Relaxed structures from a DFT study of these cases:
- a 2-atom Rh cluster on bare cubic TaN(100), distorted
- a single Rh adatom on bare cubic TaN(100), distorted
- a 3-atom Rh cluster on bare cubic TaN(100), distorted
- a 4-atom Rh cluster on bare cubic TaN(100), distorted
- a 5-atom Rh cluster on bare cubic TaN(100), distorted
- a 6-atom Rh cluster on bare cubic TaN(100), distorted

They can include metastable forms and reference structures, such as a clean host or a free molecule. Learned potentials proposed many of the starting structures, and made any amorphous part.

A slab (N48Rh4Ta48), relaxed in PBEsol with the first 32 atoms held:
100
Lattice="12.4087 0 0 0 12.4087 0 0 0 23.4" pbc="T T F"
N 0 0 2
N 3.102 0 2
N 6.204 0 2
N 9.307 0 2
Ta 1.551 1.551 2
Ta 4.653 1.551 2
Ta 7.755 1.551 2
Ta 10.858 1.551 2
N 0 3.102 2
N 3.102 3.102 2
N 6.204 3.102 2
N 9.307 3.102 2
Ta 1.551 4.653 2
Ta 4.653 4.653 2
Ta 7.755 4.653 2
Ta 10.858 4.653 2
N 0 6.204 2
N 3.102 6.204 2
N 6.204 6.204 2
N 9.307 6.204 2
Ta 1.551 7.755 2
Ta 4.653 7.755 2
Ta 7.755 7.755 2
Ta 10.858 7.755 2
N 0 9.306 2
N 3.102 9.306 2
N 6.204 9.306 2
N 9.307 9.306 2
Ta 1.551 10.858 2
Ta 4.653 10.858 2
Ta 7.755 10.858 2
Ta 10.858 10.858 2
N 10.839 1.377 4.112
N 1.529 1.712 4.137
N 7.758 1.703 4.148
Ta 3.269 3.076 4.09
Ta 6.03 3.07 4.061
N 7.739 4.48 4.136
N 10.837 4.821 4.109
Ta 2.928 6.17 4.081
Ta 9.151 6.2 4.145
N 4.629 7.576 4.125
N 10.842 7.58 4.11
N 7.758 7.926 4.107
Ta 3.262 9.3 4.142
Ta 9.458 9.305 4.133
N 1.567 10.688 4.107
N 7.75 10.683 4.115
N 4.638 11.026 4.116
N 10.848 11.017 4.108
Ta 9.146 12.396 4.139
Ta 2.952 0.018 4.157
Ta 6.317 0.01 4.22
Ta 9.44 3.097 4.162
Ta 12.283 3.097 4.2
N 1.538 4.478 4.165
N 4.649 4.785 4.193
Ta 0.125 6.199 4.215
Ta 6.332 6.194 4.19
N 1.571 7.905 4.154
Ta 6.073 9.302 4.21
Ta 12.295 9.292 4.198
Ta 0.115 12.404 4.192
N 4.642 1.393 4.269
N 2.991 3.098 6.143
Ta 10.916 1.551 6.198
N 6.237 3.046 6.178
Ta 10.893 4.653 6.196
N 3.091 6.288 6.194
Ta 7.707 7.727 6.189
Ta 4.698 7.802 6.24
Ta 10.894 7.773 6.197
Ta 4.721 10.81 6.204
Ta 10.923 10.847 6.195
Ta 1.49 10.884 6.194
Ta 7.697 10.897 6.206
Ta 1.504 1.506 6.269
Ta 7.721 1.48 6.27
Ta 1.419 4.691 6.328
Ta 7.733 4.685 6.276
Ta 1.44 7.697 6.285
N 9.326 3.084 6.4
Ta 4.729 4.713 6.433
N 3.094 9.311 6.391
N 9.306 9.314 6.41
N 3.102 12.353 6.423
N 9.321 12.39 6.447
Ta 4.682 1.434 6.458
N 12.397 3.099 6.547
N 6.209 6.238 6.471
N 9.293 6.211 6.455
N 12.312 6.223 6.625
N 0.007 9.306 6.59
N 6.256 9.309 6.593
N 6.183 12.372 6.626
N 12.375 12.39 6.62
Rh 3.354 3.045 8.072
Rh 6.042 3.302 8.132
Rh 3.22 5.825 8.13
Rh 4.519 4.435 9.748

A slab (N48Rh4Ta48, net moment 0.3 μB), relaxed in r2SCAN+rVV10 with the first 32 atoms held:
100
Lattice="12.4087 0 0 0 12.4087 0 0 0 23.4" pbc="T T F"
N 0 0 2
N 3.102 0 2
N 6.204 0 2
N 9.307 0 2
Ta 1.551 1.551 2
Ta 4.653 1.551 2
Ta 7.755 1.551 2
Ta 10.858 1.551 2
N 0 3.102 2
N 3.102 3.102 2
N 6.204 3.102 2
N 9.307 3.102 2
Ta 1.551 4.653 2
Ta 4.653 4.653 2
Ta 7.755 4.653 2
Ta 10.858 4.653 2
N 0 6.204 2
N 3.102 6.204 2
N 6.204 6.204 2
N 9.307 6.204 2
Ta 1.551 7.755 2
Ta 4.653 7.755 2
Ta 7.755 7.755 2
Ta 10.858 7.755 2
N 0 9.306 2
N 3.102 9.306 2
N 6.204 9.306 2
N 9.307 9.306 2
Ta 1.551 10.858 2
Ta 4.653 10.858 2
Ta 7.755 10.858 2
Ta 10.858 10.858 2
N 4.628 1.36 4.136
N 10.794 1.356 4.121
N 1.644 1.725 4.098
N 7.794 1.727 4.09
Ta 9.503 3.109 4.148
N 1.636 4.494 4.104
N 7.789 4.496 4.107
N 4.646 4.864 4.113
N 10.796 4.862 4.125
Ta 0.155 6.178 4.145
Ta 2.924 6.268 4.124
N 10.869 7.585 4.111
N 7.703 7.978 4.08
Ta 3.204 9.314 4.06
Ta 5.96 9.31 4.067
N 7.685 10.657 4.104
N 10.871 11.057 4.096
Ta 2.921 12.352 4.133
Ta 0.156 0.033 4.15
Ta 3.306 3.115 4.2
Ta 6.084 3.108 4.205
Ta 12.35 3.109 4.174
Ta 6.325 6.24 4.193
Ta 9.128 6.243 4.182
Ta 9.414 9.319 4.232
Ta 12.268 9.32 4.168
Ta 6.316 12.398 4.196
Ta 9.12 12.381 4.177
N 4.612 7.626 4.285
N 1.49 7.9 4.274
N 1.494 10.724 4.322
N 4.617 10.999 4.27
N 3.092 9.301 6.107
Ta 4.727 1.625 6.247
Ta 7.669 1.556 6.189
Ta 1.416 1.663 6.227
Ta 10.961 1.664 6.231
Ta 1.419 4.549 6.238
Ta 10.966 4.54 6.233
Ta 4.721 4.566 6.234
Ta 7.67 4.649 6.201
Ta 7.772 7.72 6.175
Ta 10.747 7.814 6.204
Ta 10.744 10.796 6.194
Ta 7.777 10.889 6.189
N 3.06 0.115 6.332
N 3.066 6.095 6.314
N 6.212 9.306 6.305
N 9.307 3.105 6.41
N 12.383 6.253 6.404
N 12.383 12.366 6.416
N 9.312 0.064 6.47
N 3.112 3.103 6.469
N 9.311 6.146 6.475
N 6.176 6.259 6.508
N 12.28 9.308 6.494
N 6.171 12.345 6.5
Ta 4.617 7.797 6.597
Ta 1.515 7.857 6.585
N 9.214 9.308 6.635
Ta 1.504 10.768 6.585
Ta 4.605 10.792 6.604
N 6.257 3.102 6.733
N 12.369 3.102 6.972
Rh 3.063 6.904 8.299
Rh 3.078 11.649 8.32
Rh 1.774 9.286 8.672
Rh 4.388 9.279 8.667

A slab (N48Rh4Ta48), relaxed in RPBE with the first 32 atoms held:
100
Lattice="12.4087 0 0 0 12.4087 0 0 0 23.4" pbc="T T F"
N 0 0 2
N 3.102 0 2
N 6.204 0 2
N 9.307 0 2
Ta 1.551 1.551 2
Ta 4.653 1.551 2
Ta 7.755 1.551 2
Ta 10.858 1.551 2
N 0 3.102 2
N 3.102 3.102 2
N 6.204 3.102 2
N 9.307 3.102 2
Ta 1.551 4.653 2
Ta 4.653 4.653 2
Ta 7.755 4.653 2
Ta 10.858 4.653 2
N 0 6.204 2
N 3.102 6.204 2
N 6.204 6.204 2
N 9.307 6.204 2
Ta 1.551 7.755 2
Ta 4.653 7.755 2
Ta 7.755 7.755 2
Ta 10.858 7.755 2
N 0 9.306 2
N 3.102 9.306 2
N 6.204 9.306 2
N 9.307 9.306 2
Ta 1.551 10.858 2
Ta 4.653 10.858 2
Ta 7.755 10.858 2
Ta 10.858 10.858 2
N 1.611 1.69 4.145
N 7.769 1.688 4.135
N 1.611 4.516 4.149
N 7.773 4.513 4.137
N 7.719 7.941 4.132
Ta 3.181 9.313 4.1
Ta 6.003 9.314 4.121
N 7.726 10.674 4.132
Ta 0.135 0.011 4.181
N 4.636 1.385 4.173
N 10.825 1.382 4.156
Ta 6.101 3.103 4.234
Ta 12.343 3.101 4.21
N 4.634 4.822 4.176
N 10.82 4.82 4.156
Ta 0.134 6.192 4.181
Ta 6.308 6.22 4.217
Ta 9.15 6.22 4.241
Ta 2.963 6.253 4.162
N 10.866 7.595 4.155
Ta 12.308 9.307 4.201
N 10.865 11.016 4.156
Ta 2.964 12.363 4.164
Ta 6.306 12.389 4.221
Ta 9.153 12.395 4.243
Ta 3.253 3.104 4.305
Ta 9.442 3.099 4.295
N 4.624 7.644 4.305
N 1.519 7.877 4.341
Ta 9.407 9.305 4.293
N 1.518 10.739 4.345
N 4.621 10.977 4.319
N 3.101 9.306 6.195
Ta 7.687 1.62 6.308
Ta 10.896 1.648 6.329
Ta 1.431 1.653 6.323
Ta 1.433 4.548 6.328
Ta 7.686 4.583 6.306
Ta 10.9 4.556 6.327
Ta 7.802 7.748 6.277
Ta 10.764 7.808 6.295
Ta 10.764 10.809 6.295
Ta 7.799 10.869 6.277
N 3.067 0.089 6.423
Ta 4.719 1.642 6.352
Ta 4.717 4.563 6.359
N 3.067 6.113 6.413
N 6.224 9.31 6.391
N 12.397 6.247 6.485
N 6.189 6.255 6.547
N 12.401 12.364 6.487
N 9.312 0.053 6.61
N 3.1 3.098 6.632
N 9.312 6.153 6.601
N 12.314 9.309 6.555
N 6.185 12.359 6.556
N 9.292 3.104 6.668
Ta 1.539 7.829 6.726
Ta 4.621 7.818 6.735
Ta 1.544 10.779 6.736
Ta 4.614 10.8 6.744
N 9.246 9.308 6.803
N 6.227 3.101 6.963
N 12.349 3.099 7.039
Rh 3.093 6.873 8.482
Rh 3.089 11.668 8.523
Rh 1.763 9.276 8.852
Rh 4.428 9.28 8.851

A slab (N48Rh4Ta48, net moment 0.1 μB), relaxed in r2SCAN+rVV10 with the first 32 atoms held:
100
Lattice="12.4087 0 0 0 12.4087 0 0 0 23.4" pbc="T T F"
N 0 0 2
N 3.102 0 2
N 6.204 0 2
N 9.307 0 2
Ta 1.551 1.551 2
Ta 4.653 1.551 2
Ta 7.755 1.551 2
Ta 10.858 1.551 2
N 0 3.102 2
N 3.102 3.102 2
N 6.204 3.102 2
N 9.307 3.102 2
Ta 1.551 4.653 2
Ta 4.653 4.653 2
Ta 7.755 4.653 2
Ta 10.858 4.653 2
N 0 6.204 2
N 3.102 6.204 2
N 6.204 6.204 2
N 9.307 6.204 2
Ta 1.551 7.755 2
Ta 4.653 7.755 2
Ta 7.755 7.755 2
Ta 10.858 7.755 2
N 0 9.306 2
N 3.102 9.306 2
N 6.204 9.306 2
N 9.307 9.306 2
Ta 1.551 10.858 2
Ta 4.653 10.858 2
Ta 7.755 10.858 2
Ta 10.858 10.858 2
N 10.822 1.376 4.134
N 7.876 1.587 4.133
Ta 6.048 2.913 4.083
Ta 3.273 2.961 4.104
N 10.841 4.876 4.099
Ta 2.883 6.143 4.094
Ta 9.106 6.171 4.111
N 10.75 7.681 4.114
N 1.641 7.903 4.117
N 7.793 7.95 4.1
Ta 9.38 9.47 4.135
N 1.621 10.729 4.085
N 7.593 10.737 4.102
N 11.021 11.002 4.121
N 4.629 11.056 4.122
Ta 9.246 12.227 4.137
Ta 0.198 0.03 4.187
Ta 2.968 0.097 4.19
N 1.505 1.776 4.178
Ta 9.43 3.136 4.158
N 7.673 4.431 4.218
N 4.662 4.676 4.19
Ta 0.117 6.241 4.154
Ta 6.324 6.181 4.209
N 4.588 7.511 4.186
Ta 3.315 9.293 4.169
Ta 6.033 9.273 4.221
Ta 12.375 9.291 4.234
Ta 6.217 0.09 4.31
Ta 12.296 3.129 4.266
N 1.523 4.498 4.278
N 4.598 1.426 4.729
Ta 10.949 1.627 6.22
N 6.213 2.994 6.234
N 3.004 3.179 6.172
Ta 10.889 4.57 6.198
N 2.984 6.288 6.205
Ta 7.658 7.648 6.176
Ta 10.979 7.885 6.215
Ta 4.704 10.712 6.221
Ta 1.43 10.757 6.235
Ta 10.965 10.754 6.238
Ta 7.686 10.88 6.211
Ta 7.665 1.391 6.289
Ta 1.498 1.599 6.321
Ta 7.71 4.65 6.338
Ta 4.698 7.682 6.309
Ta 1.415 7.856 6.255
N 9.299 3.058 6.408
N 9.29 6.182 6.37
N 3.1 9.269 6.436
N 9.281 9.291 6.387
N 3.083 12.338 6.413
N 9.345 12.382 6.385
Ta 1.423 4.606 6.456
Ta 4.671 4.645 6.5
N 6.188 6.151 6.496
N 12.336 6.233 6.499
N 12.387 12.397 6.547
N 6.256 9.238 6.612
Ta 4.732 1.35 6.749
N 12.387 3.11 6.721
N 6.152 12.268 6.766
N 12.38 9.338 6.964
Rh 3.278 3.056 8.152
Rh 6.044 3.343 8.219
Rh 3.321 5.841 8.189
Rh 4.509 4.41 9.857

A slab (N48Rh4Ta48, net moment 0.5 μB), relaxed in RPBE with the first 32 atoms held:
100
Lattice="12.4087 0 0 0 12.4087 0 0 0 23.4" pbc="T T F"
N 0 0 2
N 3.102 0 2
N 6.204 0 2
N 9.307 0 2
Ta 1.551 1.551 2
Ta 4.653 1.551 2
Ta 7.755 1.551 2
Ta 10.858 1.551 2
N 0 3.102 2
N 3.102 3.102 2
N 6.204 3.102 2
N 9.307 3.102 2
Ta 1.551 4.653 2
Ta 4.653 4.653 2
Ta 7.755 4.653 2
Ta 10.858 4.653 2
N 0 6.204 2
N 3.102 6.204 2
N 6.204 6.204 2
N 9.307 6.204 2
Ta 1.551 7.755 2
Ta 4.653 7.755 2
Ta 7.755 7.755 2
Ta 10.858 7.755 2
N 0 9.306 2
N 3.102 9.306 2
N 6.204 9.306 2
N 9.307 9.306 2
Ta 1.551 10.858 2
Ta 4.653 10.858 2
Ta 7.755 10.858 2
Ta 10.858 10.858 2
N 10.875 1.6 4.148
Ta 6.019 2.956 4.141
Ta 3.035 3.065 4.14
N 1.569 7.766 4.132
N 7.891 7.801 4.128
N 1.602 10.87 4.133
N 7.644 10.933 4.135
Ta 0.206 0.212 4.18
Ta 3.064 0.199 4.228
Ta 6.029 0.178 4.204
N 7.774 1.539 4.176
Ta 0.187 3.084 4.156
N 10.96 4.573 4.195
Ta 0.154 6.04 4.231
Ta 2.926 6.014 4.172
Ta 9.269 6.069 4.169
Ta 6.244 6.224 4.197
N 4.539 7.574 4.184
N 10.848 7.645 4.152
Ta 6.143 9.273 4.214
Ta 9.39 9.431 4.209
N 4.571 10.982 4.168
N 11.072 11.04 4.164
Ta 9.346 12.323 4.2
Ta 9.263 3.173 4.348
N 4.632 4.641 4.313
N 7.597 4.554 4.263
Ta 3.211 9.282 4.277
Ta 12.371 9.303 4.264
N 4.522 1.626 4.897
N 1.587 4.513 4.944
N 1.623 1.672 4.976
Ta 10.798 1.626 6.324
Ta 1.446 7.859 6.327
Ta 7.611 7.879 6.285
Ta 10.947 7.875 6.308
Ta 1.454 10.724 6.321
Ta 7.654 10.709 6.305
Ta 10.916 10.751 6.321
Ta 7.884 1.633 6.397
N 6.265 3.07 6.361
Ta 10.782 4.559 6.36
N 6.247 6.195 6.444
N 3.078 6.334 6.357
Ta 4.714 7.843 6.419
Ta 4.769 10.7 6.356
N 12.404 0.017 6.537
Ta 7.877 4.539 6.499
N 9.31 6.22 6.46
N 9.315 12.35 6.499
N 6.214 12.4 6.508
N 3.133 3.122 6.601
N 12.37 6.177 6.559
N 3.095 9.304 6.61
N 9.3 9.279 6.585
Ta 4.696 4.695 6.687
N 3.108 12.309 6.659
Ta 4.598 1.506 6.908
N 12.376 3.088 6.936
Ta 1.627 1.624 6.97
N 9.361 3.081 6.991
Ta 1.562 4.579 6.978
N 12.366 9.342 7.045
N 6.223 9.325 7.132
Rh 6.074 3.378 8.418
Rh 3.451 5.97 8.443
Rh 3.294 3.191 8.616
Rh 4.691 4.577 10.201

A slab (N48Rh5Ta48), relaxed in PBEsol with the first 32 atoms held:
101
Lattice="12.4087 0 0 0 12.4087 0 0 0 23.4" pbc="T T F"
N 0 0 2
N 3.102 0 2
N 6.204 0 2
N 9.307 0 2
Ta 1.551 1.551 2
Ta 4.653 1.551 2
Ta 7.755 1.551 2
Ta 10.858 1.551 2
N 0 3.102 2
N 3.102 3.102 2
N 6.204 3.102 2
N 9.307 3.102 2
Ta 1.551 4.653 2
Ta 4.653 4.653 2
Ta 7.755 4.653 2
Ta 10.858 4.653 2
N 0 6.204 2
N 3.102 6.204 2
N 6.204 6.204 2
N 9.307 6.204 2
Ta 1.551 7.755 2
Ta 4.653 7.755 2
Ta 7.755 7.755 2
Ta 10.858 7.755 2
N 0 9.306 2
N 3.102 9.306 2
N 6.204 9.306 2
N 9.307 9.306 2
Ta 1.551 10.858 2
Ta 4.653 10.858 2
Ta 7.755 10.858 2
Ta 10.858 10.858 2
Ta 2.942 0.039 4.056
Ta 0.152 0.056 4.075
N 7.747 1.714 4.111
Ta 6.043 3.102 4.14
N 1.553 4.5 4.103
N 7.73 4.498 4.105
N 4.652 4.823 4.102
N 10.877 4.821 4.1
N 4.65 7.61 4.141
N 10.861 7.601 4.144
N 7.755 7.931 4.1
Ta 3.255 9.323 4.079
Ta 6.048 9.316 4.144
Ta 12.247 9.317 4.086
N 7.747 10.696 4.103
N 4.647 1.391 4.177
N 10.838 1.405 4.155
Ta 3.231 3.091 4.193
Ta 9.429 3.109 4.169
Ta 12.281 3.092 4.165
Ta 0.152 6.222 4.156
Ta 2.973 6.229 4.215
Ta 6.335 6.221 4.157
Ta 9.188 6.211 4.186
N 1.549 7.929 4.172
Ta 9.447 9.32 4.189
N 1.538 10.739 4.159
N 4.63 11.018 4.238
N 10.874 11.028 4.176
Ta 6.315 12.407 4.195
Ta 9.187 12.407 4.203
N 1.554 1.713 4.284
N 3.129 0.045 6.183
N 12.307 0.021 6.185
Ta 7.773 1.539 6.206
Ta 4.625 4.649 6.197
Ta 10.812 4.633 6.19
Ta 1.591 4.735 6.202
Ta 7.798 4.677 6.2
Ta 7.783 7.728 6.189
N 12.389 9.229 6.205
N 3.126 9.277 6.201
Ta 7.783 10.877 6.199
Ta 4.653 1.557 6.298
Ta 10.831 1.596 6.272
Ta 1.593 7.685 6.324
Ta 4.621 7.735 6.276
Ta 10.769 7.8 6.274
Ta 10.752 10.826 6.347
N 12.378 6.202 6.442
N 6.214 9.296 6.418
Ta 1.546 10.886 6.355
Ta 4.716 10.9 6.415
N 6.244 0.015 6.522
Ta 1.569 1.648 6.469
N 3.095 3.136 6.542
N 6.218 3.126 6.463
N 0.007 3.157 6.453
N 6.218 6.191 6.491
N 9.304 0.013 6.555
N 9.271 3.116 6.567
N 3.146 6.178 6.603
N 9.31 6.196 6.585
N 9.224 9.29 6.572
Rh 0.15 9.641 8.14
Rh 2.961 9.577 8.143
Rh 3 12.294 8.142
Rh 0.299 12.403 8.129
Rh 1.567 10.946 9.817

A slab (N48Rh5Ta48), relaxed in PBEsol with the first 32 atoms held:
101
Lattice="12.4087 0 0 0 12.4087 0 0 0 23.4" pbc="T T F"
N 0 0 2
N 3.102 0 2
N 6.204 0 2
N 9.307 0 2
Ta 1.551 1.551 2
Ta 4.653 1.551 2
Ta 7.755 1.551 2
Ta 10.858 1.551 2
N 0 3.102 2
N 3.102 3.102 2
N 6.204 3.102 2
N 9.307 3.102 2
Ta 1.551 4.653 2
Ta 4.653 4.653 2
Ta 7.755 4.653 2
Ta 10.858 4.653 2
N 0 6.204 2
N 3.102 6.204 2
N 6.204 6.204 2
N 9.307 6.204 2
Ta 1.551 7.755 2
Ta 4.653 7.755 2
Ta 7.755 7.755 2
Ta 10.858 7.755 2
N 0 9.306 2
N 3.102 9.306 2
N 6.204 9.306 2
N 9.307 9.306 2
Ta 1.551 10.858 2
Ta 4.653 10.858 2
Ta 7.755 10.858 2
Ta 10.858 10.858 2
Ta 6.044 3.06 4.038
Ta 2.96 0.03 4.146
Ta 6.34 0.008 4.139
Ta 9.137 0.006 4.132
N 10.836 1.396 4.125
N 1.54 1.732 4.128
Ta 3.272 3.078 4.109
Ta 9.405 3.098 4.147
N 1.561 4.479 4.138
N 10.819 4.817 4.115
Ta 2.967 6.18 4.12
Ta 6.363 6.212 4.11
Ta 9.141 6.21 4.129
N 10.852 7.595 4.107
N 1.574 7.893 4.123
N 7.745 7.936 4.095
N 1.577 10.708 4.107
N 7.745 10.694 4.086
N 4.634 11.024 4.091
N 10.853 11.025 4.114
Ta 0.122 0.009 4.187
N 4.651 1.389 4.223
N 7.756 1.685 4.231
Ta 12.283 3.114 4.236
N 7.748 4.509 4.203
N 4.666 4.783 4.156
Ta 0.117 6.193 4.191
N 4.649 7.583 4.151
Ta 3.262 9.289 4.178
Ta 6.069 9.302 4.225
Ta 9.443 9.316 4.175
Ta 12.307 9.306 4.2
N 6.206 3.089 6.088
Ta 1.5 1.521 6.233
Ta 10.957 1.574 6.226
Ta 10.937 4.612 6.229
Ta 1.45 7.764 6.232
Ta 7.772 7.81 6.177
Ta 10.899 7.818 6.206
Ta 1.478 10.844 6.2
Ta 4.673 10.765 6.19
Ta 7.74 10.808 6.179
Ta 10.902 10.802 6.213
N 3.011 3.101 6.263
Ta 1.44 4.671 6.264
N 3 6.231 6.318
N 6.271 6.266 6.295
Ta 4.681 7.802 6.317
N 9.278 0.002 6.373
N 9.399 3.085 6.442
Ta 4.765 4.642 6.406
N 9.292 6.208 6.363
N 6.213 12.338 6.411
N 3.114 12.389 6.386
Ta 4.733 1.521 6.534
Ta 7.683 1.581 6.537
Ta 7.694 4.657 6.496
N 3.066 9.309 6.462
N 0.018 3.078 6.622
N 12.349 6.24 6.588
N 6.216 9.288 6.615
N 9.33 9.32 6.561
N 12.376 12.37 6.586
N 12.403 9.324 6.676
Rh 3.681 3.121 8.175
Rh 3.781 6.057 8.182
Rh 8.344 3.189 8.354
Rh 6.057 1.872 8.624
Rh 5.984 4.458 8.613

A slab (N48Rh5Ta48), relaxed in PBEsol with the first 32 atoms held:
101
Lattice="12.4087 0 0 0 12.4087 0 0 0 23.4" pbc="T T F"
N 0 0 2
N 3.102 0 2
N 6.204 0 2
N 9.307 0 2
Ta 1.551 1.551 2
Ta 4.653 1.551 2
Ta 7.755 1.551 2
Ta 10.858 1.551 2
N 0 3.102 2
N 3.102 3.102 2
N 6.204 3.102 2
N 9.307 3.102 2
Ta 1.551 4.653 2
Ta 4.653 4.653 2
Ta 7.755 4.653 2
Ta 10.858 4.653 2
N 0 6.204 2
N 3.102 6.204 2
N 6.204 6.204 2
N 9.307 6.204 2
Ta 1.551 7.755 2
Ta 4.653 7.755 2
Ta 7.755 7.755 2
Ta 10.858 7.755 2
N 0 9.306 2
N 3.102 9.306 2
N 6.204 9.306 2
N 9.307 9.306 2
Ta 1.551 10.858 2
Ta 4.653 10.858 2
Ta 7.755 10.858 2
Ta 10.858 10.858 2
Ta 3.265 9.319 4.048
Ta 2.932 0 4.135
N 4.632 1.386 4.092
N 10.841 1.374 4.108
N 1.555 1.73 4.083
N 7.744 1.69 4.104
N 1.546 4.483 4.14
N 7.74 4.503 4.104
N 4.648 4.82 4.137
N 10.816 4.826 4.101
Ta 0.145 6.19 4.146
Ta 2.925 6.182 4.081
N 10.861 7.587 4.109
N 7.728 7.937 4.115
Ta 6.02 9.321 4.106
Ta 12.289 9.299 4.135
N 7.736 10.681 4.117
N 10.876 11.016 4.116
Ta 0.153 12.406 4.146
Ta 3.235 3.123 4.205
Ta 6.062 3.096 4.171
Ta 9.423 3.092 4.188
Ta 12.268 3.104 4.171
Ta 6.315 6.222 4.173
Ta 9.148 6.213 4.184
N 4.632 7.612 4.183
N 1.539 7.885 4.197
Ta 9.426 9.303 4.217
N 1.532 10.707 4.196
N 4.63 11.014 4.207
Ta 6.318 12.383 4.163
Ta 9.165 12.396 4.192
N 3.075 9.304 6.087
Ta 1.488 1.567 6.174
Ta 4.7 1.633 6.191
Ta 7.744 1.561 6.197
Ta 10.853 1.599 6.202
Ta 7.753 4.649 6.198
Ta 10.845 4.6 6.195
N 3.098 6.221 6.226
Ta 7.79 7.732 6.216
Ta 10.748 7.786 6.22
Ta 10.747 10.819 6.225
Ta 7.788 10.89 6.215
Ta 1.407 4.561 6.276
Ta 4.74 4.58 6.273
N 6.269 9.314 6.324
N 3.081 0.099 6.381
N 6.2 6.227 6.436
N 12.372 6.222 6.392
N 12.287 9.305 6.396
N 6.173 12.402 6.432
N 12.381 12.394 6.406
N 9.313 0.054 6.538
N 3.091 3.082 6.463
N 9.313 6.152 6.541
Ta 1.558 7.775 6.484
Ta 4.591 7.782 6.486
Ta 1.593 10.869 6.479
Ta 4.531 10.888 6.51
N 6.25 3.098 6.582
N 9.289 3.099 6.552
N 12.363 3.073 6.632
N 9.247 9.305 6.586
Rh 3.063 5.535 8.08
Rh 5.441 9.339 8.248
Rh 0.794 9.34 8.288
Rh 3.099 8.035 8.563
Rh 3.107 10.636 8.61

A slab (N48Rh5Ta48), relaxed in PBEsol with the first 32 atoms held:
101
Lattice="12.4087 0 0 0 12.4087 0 0 0 23.4" pbc="T T F"
N 0 0 2
N 3.102 0 2
N 6.204 0 2
N 9.307 0 2
Ta 1.551 1.551 2
Ta 4.653 1.551 2
Ta 7.755 1.551 2
Ta 10.858 1.551 2
N 0 3.102 2
N 3.102 3.102 2
N 6.204 3.102 2
N 9.307 3.102 2
Ta 1.551 4.653 2
Ta 4.653 4.653 2
Ta 7.755 4.653 2
Ta 10.858 4.653 2
N 0 6.204 2
N 3.102 6.204 2
N 6.204 6.204 2
N 9.307 6.204 2
Ta 1.551 7.755 2
Ta 4.653 7.755 2
Ta 7.755 7.755 2
Ta 10.858 7.755 2
N 0 9.306 2
N 3.102 9.306 2
N 6.204 9.306 2
N 9.307 9.306 2
Ta 1.551 10.858 2
Ta 4.653 10.858 2
Ta 7.755 10.858 2
Ta 10.858 10.858 2
N 4.627 1.382 4.111
N 7.732 1.699 4.146
Ta 9.468 3.031 4.081
Ta 12.252 3.051 4.056
N 4.646 4.817 4.103
Ta 0.155 6.181 4.074
Ta 2.943 6.192 4.137
Ta 9.137 6.179 4.084
N 4.655 7.577 4.101
N 1.546 7.897 4.146
N 7.765 7.905 4.146
Ta 3.233 9.287 4.148
Ta 9.467 9.289 4.144
N 1.543 10.678 4.108
N 7.779 10.691 4.105
N 4.627 11.007 4.109
N 10.859 11.009 4.11
Ta 2.935 12.396 4.125
Ta 0.123 0.01 4.222
Ta 9.178 0.014 4.154
N 1.558 1.703 4.174
Ta 3.219 3.104 4.182
Ta 6.081 3.098 4.212
N 1.53 4.491 4.25
N 7.765 4.468 4.157
N 10.845 4.761 4.16
Ta 6.344 6.188 4.199
N 10.851 7.572 4.159
Ta 6.092 9.295 4.205
Ta 12.282 9.275 4.236
Ta 6.319 12.401 4.189
N 10.863 1.385 4.311
Ta 4.709 1.567 6.204
N 0.019 3.046 6.186
N 9.193 3.088 6.183
Ta 4.699 4.63 6.196
N 0.016 6.224 6.196
N 9.283 6.289 6.201
Ta 4.695 7.797 6.191
Ta 4.716 10.829 6.203
Ta 10.914 10.771 6.209
Ta 1.508 10.875 6.202
Ta 7.692 10.869 6.192
Ta 1.523 1.509 6.298
Ta 7.712 1.506 6.261
Ta 7.641 4.692 6.325
Ta 7.659 7.718 6.272
Ta 1.51 7.764 6.281
Ta 10.902 7.825 6.306
Ta 1.608 4.618 6.427
Ta 10.857 4.617 6.361
N 3.113 6.204 6.395
N 9.282 9.311 6.426
N 3.117 12.387 6.432
N 9.308 12.354 6.422
Ta 10.909 1.431 6.492
N 3.138 3.081 6.476
N 3.112 9.317 6.468
N 6.214 3.095 6.576
N 6.118 6.228 6.586
N 0.055 9.324 6.615
N 6.212 9.313 6.622
N 6.166 12.39 6.597
N 12.395 12.355 6.604
Rh 9.649 3.068 8.117
Rh 12.356 3.23 8.143
Rh 9.468 5.845 8.133
Rh 12.289 5.935 8.14
Rh 10.889 4.564 9.812
